Relaxed crystal structures

MnPt5Si (P4/mmm), relaxed in r2SCAN:
{"group": "P4/mmm", "cell": {"a": 3.907, "c": 6.986}, "sites": [["Mn", "1a", 0, 0, 0], ["Pt", "1c", 0.5, 0.5, 0], ["Pt", "4i", 0, 0.5, 0.2891], ["Si", "1d", 0.5, 0.5, 0.5]]}

MnPt5Sn (P4/mmm), relaxed in r2SCAN:
{"group": "P4/mmm", "cell": {"a": 3.911, "c": 7.707}, "sites": [["Mn", "1a", 0, 0, 0], ["Pt", "1c", 0.5, 0.5, 0], ["Pt", "4i", 0, 0.5, 0.2544], ["Sn", "1d", 0.5, 0.5, 0.5]]}

MnPt5Sb (P4/mmm), relaxed in r2SCAN:
{"group": "P4/mmm", "cell": {"a": 3.941, "c": 7.597}, "sites": [["Mn", "1a", 0, 0, 0], ["Pt", "1c", 0.5, 0.5, 0], ["Pt", "4i", 0, 0.5, 0.2574], ["Sb", "1d", 0.5, 0.5, 0.5]]}

MnPt5Ga (P4/mmm), relaxed in r2SCAN:
{"group": "P4/mmm", "cell": {"a": 3.903, "c": 7.226}, "sites": [["Mn", "1a", 0, 0, 0], ["Pt", "1c", 0.5, 0.5, 0], ["Pt", "4i", 0, 0.5, 0.2735], ["Ga", "1d", 0.5, 0.5, 0.5]]}

MnPt5In (P4/mmm), relaxed in r2SCAN:
{"group": "P4/mmm", "cell": {"a": 3.873, "c": 7.913}, "sites": [["Mn", "1a", 0, 0, 0], ["Pt", "1c", 0.5, 0.5, 0], ["Pt", "4i", 0, 0.5, 0.2482], ["In", "1d", 0.5, 0.5, 0.5]]}
